Relaxed surfaces of W3Ru3C (Fd-3m)

Miller indices refer to the conventional cell with roughly a = 11.4 Å. A slab's termination, or an adsorbate's site, needn't be the most stable one. Unless it was free, the lattice is the bulk crystal's, which may come from another functional.

A (111) slab (8 C, 24 Ru and 24 W atoms), relaxed in r2SCAN with the first 21 atoms held:
56
Lattice="8.1073 0 0 -4.0537 7.0211 0 0 0 26.5281" pbc="T T F"
W 4.509 0.263 11.627
W 7.652 0.263 11.627
W 6.08 2.985 11.627
C 0 2.34 12.083
C 4.054 2.34 12.083
Ru -2.027 5.851 12.083
C 2.027 5.851 12.083
W 2.027 1.696 12.539
W 0.455 4.418 12.539
W 3.598 4.418 12.539
Ru -2.027 4.223 13.99
Ru -3.437 6.665 13.99
Ru -0.617 6.665 13.99
W -0.455 2.077 14.193
W 4.509 2.077 14.193
W 2.027 6.377 14.193
Ru 2.027 3.511 14.493
Ru 2.027 1.17 15.393
C 6.08 1.17 15.393
Ru 0 4.681 15.393
Ru 4.054 4.681 15.393
Ru -0.584 2.003 7.279
Ru 4.637 2.003 7.279
Ru 2.027 6.525 7.279
W 2.027 1.778 7.827
W 0.526 4.377 7.827
W 3.528 4.377 7.827
Ru -2.027 5.851 8.082
Ru 4.065 0.007 8.545
Ru 8.096 0.007 8.545
Ru 6.08 3.497 8.545
C 2.027 3.511 8.954
Ru 6.08 1.17 9.775
W 0.353 2.544 9.932
W 3.701 2.544 9.932
W 2.027 5.443 9.932
Ru 2.027 0.438 10.14
Ru -0.634 5.047 10.14
Ru 4.688 5.047 10.14
Ru -2.027 5.851 16.197
W 4.555 0.289 16.578
W 7.606 0.289 16.578
W 6.08 2.932 16.578
Ru 0.737 2.766 16.894
Ru 3.317 2.766 16.894
Ru 2.027 5 16.894
W 2.027 0.556 18.181
W -0.532 4.988 18.181
W 4.586 4.988 18.181
W -0.589 2 18.805
W 4.643 2 18.805
C -2.027 3.592 18.836
W 2.027 6.531 18.805
C -3.983 6.98 18.836
C -0.07 6.98 18.836
Ru 2.027 3.511 18.961

A (110) slab (12 C, 36 Ru and 36 W atoms), relaxed in r2SCAN with the first 28 atoms held:
84
Lattice="8.1073 0 0 0 11.4655 0 0 0 25.491" pbc="T T F"
Ru 2.027 5.297 11.424
Ru 6.08 6.169 11.424
W 4.509 1.433 11.585
W 7.652 1.433 11.585
W 0.455 10.032 11.585
W 3.598 10.032 11.585
Ru 2.027 2.866 12.041
C 6.08 2.866 12.041
C 2.027 8.599 12.041
Ru 6.08 8.599 12.041
W 4.509 4.3 12.496
W 7.652 4.3 12.496
W 0.455 7.166 12.496
W 3.598 7.166 12.496
Ru 2.027 0.436 12.657
Ru 6.08 11.029 12.657
Ru 0 0 14.067
Ru 4.054 0 14.067
W 6.08 2.077 14.067
Ru 0.617 2.43 14.067
Ru 3.437 2.43 14.067
W 2.027 4.943 14.067
C 0 5.733 14.067
C 4.054 5.733 14.067
W 6.08 6.522 14.067
Ru 4.671 9.035 14.067
Ru 7.49 9.035 14.067
W 2.027 9.388 14.067
Ru 2.027 0.071 7.327
Ru 6.08 11.394 7.327
C 6.08 2.807 7.845
C 2.027 8.658 7.845
Ru 2.027 2.497 7.853
W 4.543 4.244 7.886
W 7.618 4.244 7.886
W 0.49 7.222 7.886
W 3.564 7.222 7.886
Ru 6.08 8.969 7.853
Ru 2.027 5.123 8.348
Ru 6.08 6.342 8.348
W 4.545 1.439 8.53
W 7.616 1.439 8.53
W 0.492 10.026 8.53
W 3.562 10.026 8.53
Ru 0.731 3.288 9.906
Ru 3.323 3.288 9.906
Ru 4.785 8.177 9.906
Ru 7.376 8.177 9.906
C 0 0 10.045
C 4.054 0 10.045
W 2.027 0.759 9.979
W 6.08 3.681 10.042
Ru 0 5.733 10.009
Ru 4.054 5.733 10.009
W 2.027 7.784 10.042
W 6.08 10.707 9.979
Ru 2.027 0.345 15.395
Ru 6.08 11.121 15.395
W 4.504 4.339 15.616
W 7.657 4.339 15.616
W 0.45 7.126 15.616
W 3.603 7.126 15.616
C 6.08 2.88 16.02
C 2.027 8.585 16.02
Ru 2.027 2.613 16.261
Ru 6.08 8.852 16.261
W 4.499 1.481 16.527
W 7.662 1.481 16.527
W 0.446 9.985 16.527
W 3.608 9.985 16.527
Ru 2.027 5.029 16.941
Ru 6.08 6.437 16.941
W 6.08 3.854 17.777
W 2.027 7.611 17.777
W 2.027 0.541 17.868
W 6.08 10.924 17.868
Ru 0 5.733 18.046
Ru 4.054 5.733 18.046
C 0 0 18.098
C 4.054 0 18.098
Ru 0.561 3.264 18.165
Ru 3.493 3.264 18.165
Ru 4.614 8.201 18.165
Ru 7.547 8.201 18.165

A (211) slab (20 C, 60 Ru and 60 W atoms), relaxed in r2SCAN with the first 52 atoms held:
140
Lattice="8.1073 0 0 0 19.8588 0 0 0 26.4419" pbc="T T F"
W 4.509 9.474 11.143
W 7.652 9.474 11.143
W 4.509 14.438 11.143
W 7.652 14.438 11.143
Ru 4.671 1.403 11.237
Ru 7.49 1.403 11.237
Ru 2.027 8.023 11.338
W 2.027 1.199 11.525
W 2.027 16.093 11.525
C 2.027 3.31 12.051
Ru 6.08 3.31 12.051
Ru 6.08 7.519 12.051
Ru 2.027 13.239 12.051
C 6.08 13.239 12.051
Ru 6.08 18.959 12.051
W 2.027 5.42 12.577
W 2.027 10.385 12.577
Ru 2.027 18.456 12.763
Ru 4.671 5.217 12.865
Ru 7.49 5.217 12.865
W 4.509 12.04 12.958
W 7.652 12.04 12.958
W 4.509 17.005 12.958
W 7.652 17.005 12.958
Ru 0 0 13.221
Ru 4.054 0 13.221
C 0 9.929 13.221
C 4.054 9.929 13.221
W 0.455 2.854 13.484
W 3.598 2.854 13.484
W 0.455 7.819 13.484
W 3.598 7.819 13.484
Ru 0.617 14.642 13.577
Ru 3.437 14.642 13.577
Ru 6.08 1.403 13.679
W 6.08 9.474 13.865
W 6.08 14.438 13.865
Ru 2.027 0.899 14.391
C 2.027 6.62 14.391
Ru 6.08 6.62 14.391
Ru 2.027 12.34 14.391
Ru 2.027 16.549 14.391
C 6.08 16.549 14.391
W 6.08 3.765 14.917
W 6.08 18.66 14.917
Ru 6.08 11.836 15.103
Ru 0.617 18.456 15.205
Ru 3.437 18.456 15.205
W 0.455 5.42 15.298
W 3.598 5.42 15.298
W 0.455 10.385 15.298
W 3.598 10.385 15.298
Ru 2.027 6.062 7.329
Ru 6.08 12.03 7.547
C 6.08 6.331 7.681
Ru 2.027 11.899 8.199
Ru 6.08 15.985 8.178
Ru 4.573 18.356 8.191
Ru 7.588 18.356 8.191
W 2.027 3.642 8.319
W 2.027 18.523 8.323
C 4.119 3.241 8.433
C 8.041 3.241 8.433
W 4.498 5.35 8.397
W 7.663 5.35 8.397
W 4.436 10.366 8.568
W 7.725 10.366 8.568
Ru 0.754 7.992 8.676
Ru 3.3 7.992 8.676
Ru 4.529 13.733 8.686
Ru 7.632 13.733 8.686
W 0.477 1.292 8.998
W 3.577 1.292 8.998
W 0.566 16.199 9.021
W 3.488 16.199 9.021
W 6.08 2.86 9.239
W 6.08 7.768 9.168
Ru 6.08 0.145 9.416
Ru 2.027 14.065 9.495
Ru 2.027 5.77 9.737
C 6.08 9.886 9.732
C 2.027 -0.001 9.805
Ru 2.027 9.949 9.796
W 6.08 12.051 10.206
Ru 0.591 11.96 10.354
Ru 3.462 11.96 10.354
W 6.08 16.858 10.357
Ru 6.08 5.208 10.531
W 0.498 3.772 10.67
W 3.556 3.772 10.67
Ru 4.109 6.71 10.715
Ru 8.052 6.71 10.715
W 0.366 18.662 10.693
W 3.688 18.662 10.693
C 4.058 16.535 10.947
C 8.103 16.535 10.947
C 0.026 3.302 15.533
C 4.028 3.302 15.533
Ru 4.222 13.392 15.665
Ru 7.939 13.392 15.665
W 4.479 1.198 15.768
W 7.682 1.198 15.768
W 4.593 16.121 15.836
W 7.568 16.121 15.836
Ru 2.027 14.588 15.889
Ru 4.662 8 16.021
Ru 7.499 8 16.021
W 2.027 2.778 16.245
W 2.027 7.738 16.269
C 6.08 19.796 16.611
C 2.027 9.936 16.661
Ru 6.08 10.01 16.68
Ru 6.08 5.883 16.877
Ru 2.027 19.639 17
W 2.027 12.056 17.147
W 2.027 16.976 17.22
W 4.632 3.769 17.499
W 7.529 3.769 17.499
Ru 2.027 5.054 17.462
Ru 6.08 13.821 17.464
W 4.519 18.566 17.485
W 7.642 18.566 17.485
Ru 4.51 11.863 17.734
Ru 7.651 11.863 17.734
Ru 0.148 6.488 17.909
Ru 3.906 6.488 17.909
W 0.47 9.443 17.914
W 3.584 9.443 17.914
W 0.479 14.551 17.883
W 3.574 14.551 17.883
W 6.08 16.265 18.042
C 0.101 16.609 18.051
C 3.952 16.609 18.051
W 6.08 1.24 18.167
Ru 6.08 8.034 18.223
Ru 0.515 1.301 18.265
Ru 3.538 1.301 18.265
Ru 2.027 3.147 18.801
C 6.08 3.156 18.765
Ru 2.027 7.806 19.016

A (311) slab (12 C, 36 Ru and 36 W atoms), relaxed in r2SCAN with the first 31 atoms held:
84
Lattice="8.1073 0 0 -4.0537 13.4444 0 0 0 26.1067" pbc="T T F"
Ru 2.027 5.872 11.616
W 0.455 10.19 11.585
W 3.598 10.19 11.585
Ru 2.027 0.611 11.823
C 6.08 0.611 11.823
Ru 0 7.333 11.823
Ru 4.054 7.333 11.823
Ru -2.027 8.795 12.029
W -0.455 4.477 12.061
W 4.509 4.477 12.061
Ru 2.027 8.423 12.819
W -2.027 11.337 12.837
W 0.455 13.033 12.925
W 3.598 13.033 12.925
Ru 0.617 2.258 13.082
Ru 3.437 2.258 13.082
W 6.08 2.108 13.401
Ru 2.027 4.278 13.551
C 6.08 4.278 13.551
C 0 11 13.551
C 4.054 11 13.551
W 6.08 6.448 13.702
Ru 0.617 6.297 14.021
Ru 3.437 6.297 14.021
W -0.455 8.967 14.177
W 4.509 8.967 14.177
Ru 2.027 0.133 14.284
W 2.027 10.663 14.265
W -0.455 4.079 15.042
W 4.509 4.079 15.042
Ru 2.027 13.205 15.073
Ru 2.027 12.029 7.457
Ru 6.08 6.002 8.29
Ru -2.027 12.072 8.291
Ru 0.169 13.354 8.332
Ru 3.885 13.355 8.332
Ru 6.08 1.685 8.491
W 0.324 2.623 8.478
W 3.729 2.623 8.478
W 0.478 10.498 8.872
W 3.576 10.498 8.872
Ru 2.027 0.968 9.223
Ru -0.598 8.059 9.312
Ru 4.652 8.059 9.312
W 6.08 3.961 9.648
W 0.49 5.779 9.608
W 3.563 5.779 9.608
Ru -2.027 10.137 9.83
W 2.027 8.2 10.07
W 2.027 12.613 10.11
C 0.04 3.699 10.154
C 4.013 3.698 10.155
C 2.027 10.389 10.191
Ru -3.375 12.289 10.509
Ru -0.679 12.289 10.509
W -0.383 1.516 10.726
W 4.437 1.516 10.726
Ru 6.08 6.334 10.729
W 2.026 3.305 10.839
C -2.027 7.863 15.243
Ru -0.164 1.42 15.344
Ru 4.218 1.42 15.344
Ru 2.027 2.598 15.344
W -0.396 11.746 15.514
W 4.449 11.746 15.514
Ru 2.027 7.597 15.683
W -0.478 6.753 16.244
W 4.531 6.753 16.244
W 2.027 5.106 16.318
W -2.027 9.627 16.434
Ru 0.568 9.405 16.54
Ru 3.486 9.405 16.54
Ru 2.027 11.424 16.768
W 2.026 0.217 16.945
C -2.027 11.6 16.922
Ru 6.08 2.003 17.029
W 6.08 4.519 17.21
C 0.069 4.918 17.159
C 3.984 4.918 17.159
W 0.513 2.853 17.416
W 3.54 2.853 17.417
Ru 0.548 13.442 17.46
Ru 3.505 13.442 17.46
C 2.027 1.829 18.299
